Relaxed structures: Fd-3m NdMg2(110) on Pnma Co2Si(001)

1 cell of NdMg2(110) on 3 of Co2Si(001), with [1-10] along [1-10]; the film is strained by +3.6% and −4.0% in the plane and +0.6% along its normal. The learned potential PET-MAD placed the film on the substrate, for up to three pairs of terminations. DFT then relaxed up to 6 Å on each side of the interface, with the rest of the substrate held and the rest of the film rigid, and the same atoms of each slab alone.

The interface (48 Co, 16 Mg, 8 Nd and 24 Si atoms), relaxed in r2SCAN+rVV10:
96
Lattice="3.6593 4.7977 0 -7.3186 4.7977 0 0 0 38.4" pbc="T T F"
Co 0.914 1.402 6.557
Co -2.745 6.2 6.557
Co 0.914 6.2 6.557
Si -2.747 3.731 6.709
Si 0.912 3.731 6.709
Si -2.747 8.529 6.709
Co -4.576 4.981 7.473
Co -0.917 4.981 7.473
Co 2.743 4.981 7.473
Co -0.918 2.614 7.827
Co -4.577 7.412 7.827
Co -0.918 7.412 7.827
Si 0.913 1.503 8.741
Si -2.746 6.3 8.741
Si 0.913 6.3 8.741
Co -2.745 3.973 9.003
Co 0.914 3.973 9.003
Co -2.745 8.77 9.003
Co -0.917 0.811 9.844
Co -4.576 5.609 9.844
Co -0.917 5.609 9.844
Si -4.574 3.324 10.126
Si -0.915 3.324 10.126
Si -4.574 8.122 10.126
Co -2.744 2.221 10.943
Co 0.915 2.221 10.943
Co -2.744 7.018 10.943
Co -6.404 4.617 11.375
Co -2.745 4.617 11.375
Co 0.915 4.617 11.375
Si -0.915 0.953 12.141
Si -4.574 5.751 12.141
Si -0.915 5.751 12.141
Co -4.574 3.225 12.427
Co -0.915 3.225 12.427
Co -4.574 8.023 12.427
Co 0.915 1.573 13.332
Co -2.744 6.37 13.332
Co 0.915 6.37 13.332
Si -2.744 3.844 13.618
Si 0.915 3.844 13.618
Si -2.744 8.642 13.618
Co -4.575 4.997 14.403
Co -0.915 5.001 14.397
Co 2.748 4.998 14.398
Co -0.911 2.602 14.833
Co -4.58 7.401 14.845
Co -0.917 7.399 14.833
Si 0.926 1.456 15.642
Si -2.755 6.266 15.628
Si 0.912 6.276 15.642
Co -2.737 3.986 15.934
Co 0.917 3.995 15.92
Co -2.753 8.77 15.936
Co -0.914 0.844 16.778
Co -4.556 5.605 16.799
Co -0.931 5.66 16.779
Si -4.566 3.31 17.067
Si -0.908 3.33 17.058
Si -4.591 8.139 17.12
Co 0.941 2.156 17.948
Co -2.741 2.206 17.977
Co -2.75 7.024 17.989
Co -6.438 4.617 18.35
Co 0.79 4.58 18.336
Co -2.593 4.62 18.449
Si -1.023 0.866 19.028
Si -4.506 5.84 19.019
Si -0.893 5.991 19.019
Co -0.813 3.075 19.297
Co -4.532 3.528 19.319
Co -4.711 8.139 19.43
Mg -2.746 2.239 20.81
Nd 0.866 1.532 21.101
Nd -2.708 7.359 21.066
Mg -0.885 4.538 21.291
Mg 1.887 4.536 22.433
Mg -3.74 4.433 22.554
Nd -0.957 2.773 24.147
Mg -6.431 4.512 24.13
Mg -4.603 6.911 24.136
Nd -0.93 6.256 24.15
Mg 1.805 4.499 25.635
Mg -3.679 4.534 25.654
Nd 0.89 1.411 27.197
Mg -2.76 2.122 27.167
Mg -0.933 4.52 27.162
Nd -2.761 7.636 27.195
Mg -3.686 4.499 28.716
Mg 1.818 4.536 28.711
Nd -0.897 2.887 30.234
Nd -0.974 6.153 30.232
Mg -6.424 4.513 30.334
Mg -4.596 6.914 30.299
Mg -3.588 4.343 31.741
Mg 1.721 4.69 31.74

The strained slab of Fd-3m NdMg2(110) alone (16 Mg and 8 Nd atoms), relaxed in r2SCAN+rVV10:
24
Lattice="3.6593 4.7977 0 -7.3186 4.7977 0 0 0 24" pbc="T T F"
Mg -2.77 2.255 6.717
Mg -0.939 4.653 6.756
Nd 0.793 1.645 6.878
Nd -2.672 7.661 6.881
Mg 1.854 4.629 8.113
Mg -3.732 4.678 8.116
Nd -0.9 2.93 9.668
Mg -6.428 4.655 9.746
Nd -0.978 6.378 9.67
Mg -4.598 7.053 9.722
Mg -3.677 4.651 11.235
Mg 1.799 4.658 11.233
Nd 0.885 1.544 12.786
Mg -2.765 2.255 12.756
Mg -0.938 4.654 12.751
Nd -2.766 7.77 12.785
Mg -3.691 4.633 14.305
Mg 1.813 4.67 14.3
Nd -0.901 3.021 15.823
Nd -0.979 6.287 15.821
Mg -6.429 4.647 15.923
Mg -4.601 7.048 15.888
Mg -3.593 4.477 17.331
Mg 1.716 4.824 17.329

The interface (48 Co, 16 Mg, 8 Nd and 24 Si atoms), relaxed in r2SCAN+rVV10:
96
Lattice="3.6593 4.7977 0 -7.3186 4.7977 0 0 0 40.32" pbc="T T F"
Co 0.914 1.402 7.351
Co -2.745 6.2 7.351
Co 0.914 6.2 7.351
Si -2.747 3.731 7.503
Si 0.912 3.731 7.503
Si -2.747 8.529 7.503
Co -4.576 4.981 8.267
Co -0.917 4.981 8.267
Co 2.743 4.981 8.267
Co -0.918 2.614 8.621
Co -4.577 7.412 8.621
Co -0.918 7.412 8.621
Si 0.913 1.503 9.535
Si -2.746 6.3 9.535
Si 0.913 6.3 9.535
Co -2.745 3.973 9.797
Co 0.914 3.973 9.797
Co -2.745 8.77 9.797
Co -0.917 0.811 10.637
Co -4.576 5.609 10.637
Co -0.917 5.609 10.637
Si -4.574 3.324 10.92
Si -0.915 3.324 10.92
Si -4.574 8.122 10.92
Co -2.744 2.221 11.737
Co 0.915 2.221 11.737
Co -2.744 7.018 11.737
Co -6.404 4.617 12.169
Co -2.745 4.617 12.169
Co 0.915 4.617 12.169
Si -0.915 0.953 12.935
Si -4.574 5.751 12.935
Si -0.915 5.751 12.935
Co -4.574 3.225 13.221
Co -0.915 3.225 13.221
Co -4.574 8.023 13.221
Co 0.915 1.573 14.126
Co -2.744 6.37 14.126
Co 0.915 6.37 14.126
Si -2.744 3.844 14.412
Si 0.915 3.844 14.412
Si -2.744 8.642 14.412
Co -4.574 4.998 15.202
Co -0.914 4.993 15.189
Co 2.745 4.999 15.196
Co -0.905 2.6 15.633
Co -4.579 7.399 15.643
Co -0.921 7.392 15.622
Si -2.753 6.269 16.449
Si 0.916 6.255 16.412
Si 0.92 1.467 16.451
Co -2.732 3.98 16.711
Co 0.935 3.976 16.722
Co -2.765 8.774 16.707
Co -0.925 0.848 17.582
Co -4.571 5.603 17.597
Co -0.912 5.624 17.567
Si -4.58 3.302 17.838
Si -0.895 3.326 17.888
Si -4.569 8.125 17.955
Co -2.731 2.193 18.713
Co 0.922 2.179 18.774
Co -2.754 6.957 18.797
Co -6.488 4.607 19.071
Co -2.725 4.576 19.138
Co 1.003 4.605 19.119
Si -0.846 5.807 19.782
Si -0.887 1.045 19.908
Si -4.596 5.786 19.856
Co -4.77 3.396 20.079
Co -0.772 3.363 20.171
Co -4.569 8.023 20.276
Mg -2.91 2.668 21.229
Mg 1.065 4.599 21.86
Nd -6.235 4.465 22.078
Nd -2.541 5.701 22.079
Mg -0.601 2.395 22.59
Mg -5.122 7.326 23.739
Mg -3.366 2.271 23.959
Mg -4.256 4.83 25.291
Mg -2.438 7.216 25.317
Nd -0.629 4.143 25.403
Nd -0.546 0.627 25.463
Mg -3.349 2.409 26.885
Mg -5.177 7.208 26.882
Mg -0.614 2.411 28.433
Nd -6.111 4.101 28.447
Mg 1.207 4.824 28.439
Nd -2.4 5.494 28.512
Mg -5.23 7.242 29.96
Mg -3.359 2.4 30.059
Nd -0.667 4.127 31.433
Nd -0.596 0.776 31.506
Mg -4.306 4.833 31.539
Mg -2.538 7.273 31.515
Mg -5.333 7.372 32.966

The strained slab of Fd-3m NdMg2(110) alone (16 Mg and 8 Nd atoms), relaxed in r2SCAN+rVV10:
24
Lattice="3.6593 4.7977 0 -7.3186 4.7977 0 0 0 25.6" pbc="T T F"
Mg -3.513 2.506 6.804
Mg -0.674 2.4 8.197
Mg 1.219 4.759 8.187
Nd -2.391 5.426 8.329
Nd -6.136 4.187 8.411
Mg -5.181 7.196 9.689
Mg -3.394 2.38 9.786
Nd -0.569 0.649 11.248
Nd -0.674 4.113 11.228
Mg -4.275 4.808 11.283
Mg -2.45 7.189 11.307
Mg -3.354 2.399 12.791
Mg -5.182 7.198 12.789
Mg -0.619 2.4 14.34
Mg 1.202 4.814 14.345
Nd -6.116 4.09 14.354
Nd -2.405 5.484 14.419
Mg -5.235 7.232 15.867
Mg -3.364 2.39 15.966
Nd -0.673 4.116 17.339
Nd -0.601 0.766 17.412
Mg -4.311 4.823 17.446
Mg -2.543 7.263 17.421
Mg -5.338 7.362 18.873

The interface (48 Co, 16 Mg, 8 Nd and 24 Si atoms), relaxed in r2SCAN+rVV10:
96
Lattice="3.6593 4.7977 0 -7.3186 4.7977 0 0 0 38.4" pbc="T T F"
Co 0.914 1.402 7.023
Co -2.745 6.2 7.023
Co 0.914 6.2 7.023
Si -2.747 3.731 7.175
Si 0.912 3.731 7.175
Si -2.747 8.529 7.175
Co -4.576 4.981 7.938
Co -0.917 4.981 7.938
Co 2.743 4.981 7.938
Co -0.918 2.614 8.293
Co -4.577 7.412 8.293
Co -0.918 7.412 8.293
Si 0.913 1.503 9.207
Si -2.746 6.3 9.207
Si 0.913 6.3 9.207
Co -2.745 3.973 9.469
Co 0.914 3.973 9.469
Co -2.745 8.77 9.469
Co -0.917 0.811 10.309
Co -4.576 5.609 10.309
Co -0.917 5.609 10.309
Si -4.574 3.324 10.591
Si -0.915 3.324 10.591
Si -4.574 8.122 10.591
Co -2.744 2.221 11.408
Co 0.915 2.221 11.408
Co -2.744 7.018 11.408
Co -6.404 4.617 11.841
Co -2.745 4.617 11.841
Co 0.915 4.617 11.841
Si -0.915 0.953 12.607
Si -4.574 5.751 12.607
Si -0.915 5.751 12.607
Co -4.574 3.225 12.893
Co -0.915 3.225 12.893
Co -4.574 8.023 12.893
Co 0.915 1.573 13.798
Co -2.744 6.37 13.798
Co 0.915 6.37 13.798
Si -2.744 3.844 14.084
Si 0.915 3.844 14.084
Si -2.744 8.642 14.084
Co -4.577 5.002 14.874
Co -0.912 4.998 14.861
Co 2.745 4.995 14.87
Co -0.914 2.605 15.313
Co -4.569 7.4 15.316
Co -0.917 7.399 15.306
Si 0.906 1.467 16.09
Si 0.934 6.243 16.082
Si -2.751 6.26 16.106
Co -2.741 3.976 16.366
Co 0.917 3.967 16.397
Co -2.734 8.787 16.404
Co -0.909 5.632 17.222
Co -0.891 0.81 17.268
Co -4.597 5.669 17.278
Si -0.92 3.349 17.636
Si -4.57 3.353 17.583
Si -4.561 8.137 17.595
Co -2.75 2.158 18.333
Co 0.92 2.191 18.414
Co -2.725 7.022 18.407
Co -2.793 4.685 18.655
Co 0.878 4.585 18.8
Co -6.284 4.612 18.909
Si -0.911 1.021 19.495
Si -0.919 5.711 19.474
Si -4.553 5.88 19.625
Co -4.16 3.292 19.907
Co -4.524 8.212 19.897
Co -1.511 3.315 19.996
Mg 0.593 2.849 20.863
Mg -2.449 7.178 20.933
Mg -6.489 4.927 21.802
Nd 0.91 5.821 21.791
Nd -2.892 4.324 22.187
Mg -4.633 7.419 22.577
Mg -0.07 2.547 23.729
Mg -1.87 7.419 23.797
Mg -2.768 2.567 25.248
Mg -0.924 4.973 25.263
Nd -4.605 5.589 25.338
Nd 2.71 4.389 25.364
Mg -0.017 2.577 26.809
Mg -1.845 7.376 26.812
Mg -6.419 4.975 28.345
Mg -4.592 7.374 28.337
Nd -2.816 4.335 28.428
Nd 0.95 5.621 28.421
Mg 0.009 2.501 29.968
Mg -1.868 7.443 29.961
Mg -2.761 2.569 31.346
Nd 2.632 4.219 31.297
Nd -4.496 5.718 31.285
Mg -0.936 4.974 31.36

The strained slab of Fd-3m NdMg2(110) alone (16 Mg and 8 Nd atoms), relaxed in r2SCAN+rVV10:
24
Lattice="3.6593 4.7977 0 -7.3186 4.7977 0 0 0 24" pbc="T T F"
Mg -0.277 2.86 6.737
Mg -1.656 7.159 6.737
Mg -6.455 5.01 8.114
Mg -4.624 7.408 8.063
Nd -2.881 4.364 8.371
Nd 0.951 5.656 8.369
Mg -0.038 2.6 9.738
Mg -1.891 7.42 9.738
Nd 2.688 4.326 11.219
Nd -4.616 5.697 11.216
Mg -2.793 2.613 11.331
Mg -0.962 5.011 11.285
Mg -0.047 2.612 12.779
Mg -1.876 7.41 12.782
Mg -6.449 5.009 14.315
Mg -4.622 7.408 14.307
Nd -2.846 4.369 14.398
Nd 0.919 5.655 14.391
Mg -0.022 2.535 15.938
Mg -1.898 7.477 15.931
Mg -2.792 2.603 17.316
Nd 2.602 4.254 17.267
Mg -0.967 5.008 17.33
Nd -4.526 5.753 17.255
